Relaxed structures: P-3m1 CaI2(0001) on I-42d CuGaS2(110)

7 cells of CaI2(0001) on 3 of CuGaS2(110), with [1-100] along [1-10]; the film is strained by +0.2% and −3.1% in the plane and +1.4% along its normal. The learned potential PET-MAD placed the film on the substrate, for up to three pairs of terminations. DFT then relaxed up to 6 Å on each side of the interface, with the rest of the substrate held and the rest of the film rigid, and the same atoms of each slab alone.

The interface (21 Ca, 36 Cu, 36 Ga, 42 I and 72 S atoms), relaxed in r2SCAN+rVV10:
207
Lattice="4.3727 6.0972 0 -14.9392 6.0972 0 0 0 56" pbc="T T F"
S -3.189 2.336 6.998
S -11.691 8.434 6.998
S -5.254 8.434 6.998
S -7.486 5.406 7.322
S -1.048 5.406 7.322
S -9.55 11.504 7.322
Ga -12.011 6.47 7.843
Ga -5.573 6.471 7.843
Ga 0.864 6.471 7.843
Cu -7.807 3.237 7.851
Cu -1.369 3.237 7.851
Cu -9.871 9.334 7.851
Cu -4.084 2.87 9.019
Cu -12.586 8.968 9.019
Cu -6.149 8.968 9.019
S 0.088 2.283 9.23
S -10.68 5.25 9.197
S -4.242 5.25 9.197
S 2.195 5.25 9.197
Ga -8.563 6.092 9.195
Ga -2.126 6.092 9.195
Ga 4.312 6.092 9.195
S -8.414 8.38 9.23
S -1.976 8.38 9.23
S -3.174 2.287 11.064
Ga -7.451 3.061 11.074
Ga -1.013 3.061 11.074
S -7.455 5.346 11.081
S -1.018 5.346 11.081
Cu -11.732 6.092 11.059
Cu -5.294 6.093 11.059
Cu 1.143 6.093 11.059
S -11.676 8.384 11.064
S -5.239 8.384 11.064
Ga -9.515 9.158 11.074
S -9.52 11.443 11.081
S -10.657 5.336 12.948
S -4.219 5.337 12.948
S 2.218 5.337 12.948
Cu 0 0 12.95
S 0.029 2.285 12.952
Ga -4.251 3.049 12.95
Ga 2.186 3.049 12.95
Cu -8.502 6.097 12.95
Cu -2.065 6.097 12.95
S -8.472 8.382 12.952
S -2.035 8.382 12.952
Ga -6.316 9.146 12.95
S -3.187 2.288 14.827
Cu -7.47 3.049 14.826
Cu -1.032 3.049 14.826
S -7.44 5.334 14.824
S -1.003 5.334 14.824
Ga -11.721 6.097 14.826
Ga -5.283 6.097 14.826
Ga 1.154 6.097 14.826
S -11.689 8.385 14.827
S -5.252 8.385 14.827
Cu -9.534 9.146 14.826
S -9.505 11.431 14.824
Ga 0 0 16.702
S 0.031 2.288 16.7
Cu -4.251 3.049 16.702
Cu 2.186 3.049 16.702
S -10.659 5.334 16.703
S -4.221 5.334 16.703
S 2.216 5.334 16.703
Ga -8.502 6.097 16.702
Ga -2.065 6.097 16.702
S -8.47 8.385 16.7
S -2.033 8.385 16.7
Cu -6.316 9.146 16.702
S -3.189 2.285 18.576
Ga -7.47 3.049 18.577
Ga -1.032 3.049 18.577
S -7.438 5.337 18.579
S -1.001 5.337 18.579
Cu -11.721 6.097 18.577
Cu -5.283 6.097 18.577
Cu 1.154 6.097 18.577
S -11.691 8.382 18.576
S -5.254 8.382 18.576
Ga -9.534 9.146 18.577
S -9.503 11.434 18.579
Cu 0 0 20.453
S 0.029 2.285 20.455
Ga -4.251 3.049 20.453
Ga 2.186 3.049 20.453
S -10.657 5.336 20.451
S -4.219 5.337 20.451
S 2.218 5.337 20.451
Cu -8.502 6.097 20.453
Cu -2.065 6.097 20.453
S -8.472 8.382 20.455
S -2.035 8.382 20.455
Ga -6.316 9.146 20.453
S -3.187 2.288 22.331
Cu -7.47 3.049 22.329
Cu -1.032 3.049 22.329
S -7.44 5.334 22.327
S -1.003 5.334 22.327
Ga -11.721 6.097 22.329
Ga -5.283 6.097 22.329
Ga 1.154 6.097 22.329
S -11.689 8.385 22.331
S -5.252 8.385 22.331
Cu -9.534 9.146 22.329
S -9.505 11.431 22.327
S 0.015 2.296 24.199
Cu -4.263 3.041 24.216
Cu 2.174 3.04 24.216
S -10.644 5.336 24.214
S -4.209 5.335 24.215
S 2.23 5.334 24.213
Ga -14.924 6.108 24.199
Ga -8.487 6.109 24.199
Ga -2.052 6.111 24.197
S -8.487 8.395 24.203
S -2.051 8.396 24.203
Cu -6.325 9.138 24.221
S -0.952 5.328 26.049
S -9.442 11.432 26.05
S -3.203 2.199 26.072
Ga -1.079 3.038 26.09
S -7.39 5.333 26.056
S -11.706 8.314 26.079
S -5.266 8.301 26.081
Ga -9.578 9.142 26.096
Ga -3.142 9.14 26.097
Cu -11.588 5.969 26.24
Cu -5.16 5.955 26.24
Cu 1.279 5.952 26.241
Cu -0.287 0.183 27.481
Ga -4.519 3.371 27.48
Ga 1.913 3.423 27.458
Cu -8.81 6.284 27.481
Cu -2.39 6.257 27.467
Ga -6.58 9.5 27.471
S -0.007 2.356 27.972
S -2.08 8.427 27.977
S -8.511 8.454 27.98
S -10.672 5.41 28.234
S -4.246 5.38 28.234
S 2.217 5.423 28.234
I -3.193 2.299 31.203
I -6.843 4.906 31.245
I -10.073 11.863 31.229
I 0.784 3.984 31.348
I -2.805 6.626 31.342
I -10.507 7.533 31.285
I -6.448 9.194 31.286
Ca -9.364 5.206 33.046
Ca 2.301 6.076 33.017
Ca -5.72 2.607 33.062
Ca -1.727 4.319 33.116
Ca -5.36 6.921 33.102
Ca -13.016 7.801 33.114
Ca -9.006 9.56 33.062
I -0.631 1.996 34.885
I -4.26 4.627 34.901
I -11.888 5.492 34.873
I -0.217 6.401 34.855
I -7.91 7.253 34.87
I -3.886 9.01 34.866
I -11.534 9.893 34.863
I -3.123 2.361 38.318
I 0.885 4.104 38.318
I -6.767 4.975 38.318
I -2.759 6.717 38.318
I -10.411 7.588 38.318
I -6.402 9.33 38.318
I -10.046 11.943 38.318
Ca -5.663 2.667 40.124
Ca -1.655 4.409 40.124
Ca -9.307 5.28 40.124
Ca 2.353 6.152 40.124
Ca -5.299 7.022 40.124
Ca -12.951 7.894 40.124
Ca -8.943 9.636 40.124
I -0.552 2.103 41.932
I -4.196 4.716 41.932
I -11.848 5.587 41.932
I -0.188 6.458 41.932
I -7.84 7.329 41.932
I -3.832 9.071 41.932
I -11.483 9.942 41.932
I -3.08 2.425 45.403
I 0.928 4.168 45.403
I -6.724 5.039 45.403
I -14.376 5.91 45.403
I -2.716 6.781 45.403
I -10.367 7.652 45.403
I -6.359 9.394 45.403
Ca -5.617 2.734 47.207
Ca -1.609 4.476 47.207
Ca -9.261 5.347 47.207
Ca 2.4 6.218 47.207
Ca -5.252 7.089 47.207
Ca -12.904 7.96 47.207
Ca -8.896 9.702 47.207
I -0.503 2.173 49.004
I -4.146 4.786 49.004
I -11.798 5.657 49.004
I -0.138 6.528 49.004
I -7.79 7.399 49.004
I -3.782 9.142 49.004
I -11.434 10.013 49.004

The strained slab of P-3m1 CaI2(0001) alone (21 Ca and 42 I atoms), relaxed in r2SCAN+rVV10:
63
Lattice="4.3727 6.0972 0 -14.9392 6.0972 0 0 0 32" pbc="T T F"
I -3.179 2.283 7.128
I 0.83 4.024 7.131
I -6.819 4.9 7.122
I -2.813 6.637 7.125
I -10.467 7.509 7.133
I -6.458 9.252 7.127
I -10.1 11.863 7.132
Ca -5.716 2.595 8.924
Ca -1.705 4.335 8.928
Ca -9.354 5.205 8.922
Ca 2.302 6.077 8.928
Ca -5.348 6.949 8.926
Ca -13.001 7.817 8.934
Ca -8.99 9.559 8.931
I -0.599 2.032 10.734
I -4.241 4.647 10.728
I -11.889 5.514 10.732
I -0.235 6.391 10.73
I -7.883 7.256 10.732
I -3.877 9.001 10.73
I -11.529 9.873 10.732
I -3.119 2.362 14.191
I 0.889 4.105 14.191
I -6.763 4.976 14.191
I -2.755 6.718 14.191
I -10.407 7.589 14.191
I -6.399 9.331 14.191
I -10.042 11.944 14.191
Ca -5.66 2.668 15.998
Ca -1.651 4.41 15.998
Ca -9.303 5.282 15.998
Ca 2.357 6.152 15.998
Ca -5.295 7.024 15.998
Ca -12.947 7.895 15.998
Ca -8.939 9.637 15.998
I -0.549 2.104 17.806
I -4.192 4.717 17.806
I -11.844 5.588 17.806
I -0.184 6.459 17.806
I -7.836 7.33 17.806
I -3.828 9.072 17.806
I -11.48 9.943 17.806
I -3.076 2.426 21.276
I 0.932 4.169 21.276
I -6.72 5.04 21.276
I -14.372 5.911 21.276
I -2.712 6.782 21.276
I -10.364 7.653 21.276
I -6.356 9.395 21.276
Ca -5.613 2.735 23.08
Ca -1.605 4.477 23.08
Ca -9.257 5.348 23.08
Ca 2.403 6.219 23.08
Ca -5.249 7.09 23.08
Ca -12.9 7.961 23.08
Ca -8.892 9.703 23.08
I -0.499 2.174 24.878
I -4.143 4.787 24.878
I -11.795 5.658 24.878
I -0.135 6.529 24.878
I -7.786 7.401 24.878
I -3.778 9.143 24.878
I -11.43 10.014 24.878
